Relaxed surfaces of In3Al3SiS8 (C2)

Miller indices refer to the conventional cell with roughly a = 11.6 Å, b = 15.7 Å, c = 7.8 Å, beta = 90.1°. A slab's termination, or an adsorbate's site, needn't be the most stable one. Unless it was free, the lattice is the bulk crystal's, which may come from another functional.

A (021) slab (12 Al, 12 In, 32 S and 4 Si atoms), relaxed in r2SCAN+rVV10 with the first 14 atoms held:
60
Lattice="11.5717 0 0 5.771 11.0732 0 0 0 25.3236" pbc="T T F"
S 1.486 2.685 11.617
S 7.13 2.707 11.551
S 10.203 8.199 11.563
S 4.345 8.257 11.59
In 5.786 5.565 12.55
In 1.448 0.027 12.617
In 15.909 11.034 12.551
In 11.572 5.374 12.74
In 13.005 10.869 12.707
In 10.123 10.944 12.782
S 10.091 2.703 13.678
S 13.019 8.215 13.712
S 4.451 2.665 13.781
S 7.134 8.227 13.764
In 2.941 5.508 7.502
In 5.849 11.066 7.51
In 8.719 5.455 7.585
S 4.289 8.23 8.148
S 1.466 2.715 8.172
S 7.144 2.737 8.216
S 10.248 8.192 8.228
Al 5.766 8.212 9.837
S 7.233 9.962 9.845
S 4.469 1.022 9.863
S 10.139 0.994 9.87
Al 2.91 2.632 9.889
Si 5.799 2.687 9.859
Al 8.654 2.705 9.895
Al 11.593 2.759 9.89
S 4.411 4.35 9.878
S 10.087 4.43 9.913
S 7.266 6.526 9.865
S 12.957 6.564 9.903
Al 8.704 8.25 9.872
Si 11.568 8.213 9.889
Al 14.46 8.276 9.903
S 12.892 9.892 9.915
S 1.422 1.016 15.424
Al 8.667 2.632 15.389
Al 11.558 2.777 15.394
S 7.153 4.317 15.425
S 13.086 4.443 15.413
S 4.424 6.561 15.412
Si 5.79 8.199 15.429
Al 8.67 8.247 15.422
Al 14.449 8.225 15.421
S 10.12 9.927 15.427
S 16.018 9.888 15.439
S 7.139 0.986 15.465
Al 2.936 2.694 15.459
Si 5.786 2.652 15.477
S 10.064 6.486 15.466
Al 11.573 8.201 15.478
S 4.453 2.705 17.116
S 10.113 2.707 17.122
S 7.11 8.228 17.09
S 13.065 8.153 17.163
In 0.048 0.041 17.797
In 8.782 5.333 17.777
In 14.199 5.583 17.83

A (001) slab (12 Al, 12 In, 32 S and 4 Si atoms), relaxed in r2SCAN+rVV10 with the first 22 atoms held:
60
Lattice="9.7441 0 0 -2.8731 9.3109 0 0 0 28.5072" pbc="T T F"
In 9.729 0.011 12.296
Al 6.656 2.279 12.296
In 3.637 4.507 12.296
Al -1.339 4.573 12.297
Si 0.417 6.883 12.296
Al 2.106 9.242 12.294
S 6.794 0.386 13.517
S 6.571 4.182 13.518
S 0.546 5.087 13.457
S 0.256 8.662 13.472
S -0.042 1.706 15.034
S 3.648 2.652 14.99
S 3.43 6.458 14.99
S 7.118 7.458 15.021
In 5.753 1.145 16.159
Al 1.818 2.232 16.222
Al 3.551 4.561 16.205
Al 5.266 6.904 16.189
In 1.339 7.984 16.152
Si -2.774 9.228 16.205
In 7.464 3.464 16.252
In -0.373 5.666 16.259
S 3.64 2.659 7.247
S 3.455 6.488 7.241
S -0.065 1.703 7.295
S 7.157 7.467 7.292
Al 3.553 4.577 8.436
In 1.476 7.915 8.443
In 5.587 1.25 8.494
Al 1.796 2.253 8.473
In -0.467 5.757 8.535
Al 5.298 6.906 8.456
Si -2.766 9.238 8.467
In 7.59 3.351 8.566
S 1.844 0.325 9.644
S 1.689 4.156 9.643
S 5.421 5.014 9.644
S 5.225 8.834 9.63
S 4.811 1.794 11.038
S 8.496 2.711 11.032
S -1.32 6.499 11.071
S 2.166 7.304 11.09
S 1.833 0.297 17.376
S 1.702 4.122 17.399
S 5.404 5.028 17.406
S 5.219 8.836 17.368
S 4.798 1.808 18.786
S 8.521 2.678 18.783
S -1.347 6.486 18.784
S 2.167 7.288 18.801
Al 6.663 2.256 20.037
Al -1.332 4.569 20.04
Si 0.401 6.881 20.005
Al 2.091 9.221 20.028
In 9.55 0.03 20.112
In 3.806 4.518 20.075
S 0.238 8.644 21.145
S 6.806 0.349 21.188
S 6.561 4.158 21.199
S 0.538 5.12 21.153

A (010) slab (12 Al, 12 In, 32 S and 4 Si atoms), relaxed in r2SCAN+rVV10 with the first 22 atoms held:
60
Lattice="7.8195 0 0 0.0219 11.5716 0 0 0 28.5777" pbc="T T F"
In 0 0 12.187
Si 3.91 0 12.335
Al 3.899 2.883 12.344
Al 3.942 8.689 12.344
Al 3.921 5.786 12.356
In 0.011 5.786 12.457
S 2.728 1.339 13.505
S 5.113 10.232 13.505
S 5.133 4.305 13.567
S 2.708 7.267 13.567
S 1.23 4.302 15.01
S 6.611 7.269 15.01
S 6.646 1.337 15.109
S 1.196 10.234 15.109
In 3.965 4.345 16.155
Al 0.011 5.786 16.209
In 3.877 7.226 16.155
Si 0 0 16.295
Al 0.007 2.901 16.254
Al 7.834 8.67 16.254
In 3.966 1.441 16.383
In 3.875 10.131 16.383
S 6.583 1.491 7.267
S 1.258 10.081 7.267
S 1.188 4.457 7.352
S 6.653 7.115 7.352
Al 0 0 8.428
In 4.096 1.442 8.491
Al 7.82 2.888 8.507
Si 0.011 5.786 8.541
Al 0.022 8.683 8.507
In 3.745 10.13 8.491
In 3.747 4.347 8.613
In 4.095 7.225 8.613
S 1.235 1.436 9.659
S 6.653 4.423 9.697
S 1.188 7.149 9.697
S 6.606 10.135 9.659
S 5.071 1.359 11.11
S 2.711 4.329 11.096
S 5.131 7.242 11.096
S 2.77 10.213 11.11
S 6.6 4.35 17.421
S 1.241 7.222 17.421
S 1.16 1.364 17.46
S 6.681 10.208 17.46
S 2.735 4.429 18.846
S 5.106 7.143 18.846
S 5.142 1.461 18.864
S 2.699 10.111 18.864
In 0.011 5.786 20.001
Si 3.921 5.786 20.047
Al 3.91 0 20.136
Al 3.887 2.892 20.106
Al 3.954 8.68 20.106
In 0 0 20.236
S 5.086 4.459 21.2
S 2.755 7.113 21.2
S 2.665 1.465 21.263
S 5.177 10.107 21.263

A (010) slab (12 Al, 12 In, 32 S and 4 Si atoms), relaxed in r2SCAN+rVV10 with the first 22 atoms held:
60
Lattice="7.8195 0 0 0.0219 11.5716 0 0 0 28.5144" pbc="T T F"
Al 0 0 12.247
In 3.866 1.441 12.194
In 3.976 10.131 12.194
Al 7.823 2.884 12.292
Si 0.011 5.786 12.334
Al 0.018 8.687 12.292
In 3.865 4.345 12.421
In 3.977 7.227 12.421
S 1.224 1.438 13.482
S 6.667 4.42 13.504
S 1.174 7.152 13.504
S 6.618 10.133 13.482
S 5.083 1.353 15.038
S 2.702 4.333 15.01
S 5.139 7.238 15.01
S 2.758 10.218 15.038
In 0 0 16.066
Si 3.91 0 16.214
Al 3.899 2.883 16.223
Al 3.921 5.786 16.235
Al 3.942 8.689 16.223
In 0.011 5.786 16.336
S 5.154 1.447 7.3
S 2.687 10.125 7.3
S 2.753 4.451 7.359
S 5.088 7.121 7.359
In 0 0 8.439
Al 3.91 0 8.443
In 0.011 5.786 8.422
Al 3.962 2.886 8.46
Si 3.921 5.786 8.507
Al 3.88 8.686 8.46
S 2.689 1.483 9.721
S 5.114 4.437 9.697
S 2.727 7.135 9.697
S 5.152 10.088 9.721
S 6.594 1.481 11.075
S 1.247 10.09 11.075
S 1.184 4.45 11.153
S 6.658 7.122 11.153
S 2.739 1.347 17.433
S 5.102 10.225 17.433
S 5.123 4.302 17.483
S 2.718 7.27 17.483
S 6.652 1.358 18.861
S 1.254 4.329 18.873
S 6.587 7.243 18.873
S 1.189 10.213 18.861
Si 0 0 20.025
In 3.77 1.446 20.025
Al 7.82 2.902 20.037
In 4.13 4.353 19.991
In 3.711 7.219 19.991
Al 0.021 8.669 20.037
In 4.071 10.125 20.025
Al 0.011 5.786 20.083
S 1.174 1.334 21.211
S 6.667 10.237 21.211
S 6.587 4.313 21.26
S 1.255 7.259 21.26

A (021) slab (12 Al, 12 In, 32 S and 4 Si atoms), relaxed in r2SCAN+rVV10 with the first 14 atoms held:
60
Lattice="11.5717 0 0 5.771 11.0732 0 0 0 25.4469" pbc="T T F"
S 1.486 2.685 11.617
S 7.13 2.707 11.551
S 10.203 8.199 11.563
S 4.345 8.257 11.59
In 5.786 5.565 12.55
In 1.448 0.027 12.617
In 15.909 11.034 12.551
In 11.572 5.374 12.74
In 13.005 10.869 12.707
In 10.123 10.944 12.782
S 10.091 2.703 13.678
S 13.019 8.215 13.712
S 4.451 2.665 13.781
S 7.134 8.227 13.764
In 2.882 5.468 7.468
In 8.704 5.455 7.634
S 7.155 2.68 8.245
S 1.502 2.763 8.178
S 15.838 8.191 8.156
S 10.23 8.241 8.258
Al 11.6 2.673 9.844
Al 5.764 8.302 9.804
Al 2.909 2.649 9.879
Si 5.802 2.673 9.869
Al 8.682 2.65 9.922
S 4.441 4.345 9.9
S 10.107 4.383 9.938
S 7.245 6.57 9.895
S 12.929 6.57 9.932
Si 11.563 8.226 9.895
Al 8.671 8.304 9.905
Al 14.466 8.258 9.888
S 10.127 0.942 9.979
S 4.459 1.012 9.958
S 12.902 9.898 9.987
S 7.246 10.015 9.976
Al 8.693 2.668 15.396
Al 11.557 2.778 15.399
S 7.16 4.339 15.441
S 4.399 6.571 15.43
Al 11.574 8.116 15.439
Si 5.789 8.201 15.434
Al 14.45 8.255 15.406
S 1.42 1.017 15.513
S 7.127 1.017 15.535
Al 2.923 2.685 15.45
Si 5.779 2.706 15.457
S 13.099 4.444 15.474
S 10.038 6.452 15.483
Al 8.632 8.202 15.456
S 10.133 9.879 15.548
S 16.024 9.893 15.504
S 4.461 2.698 17.129
S 10.11 2.721 17.147
S 7.089 8.198 17.121
S 13.039 8.19 17.168
In 0.041 0.052 17.828
In 8.811 5.319 17.817
In 14.346 5.569 17.806
In 11.546 10.854 17.858
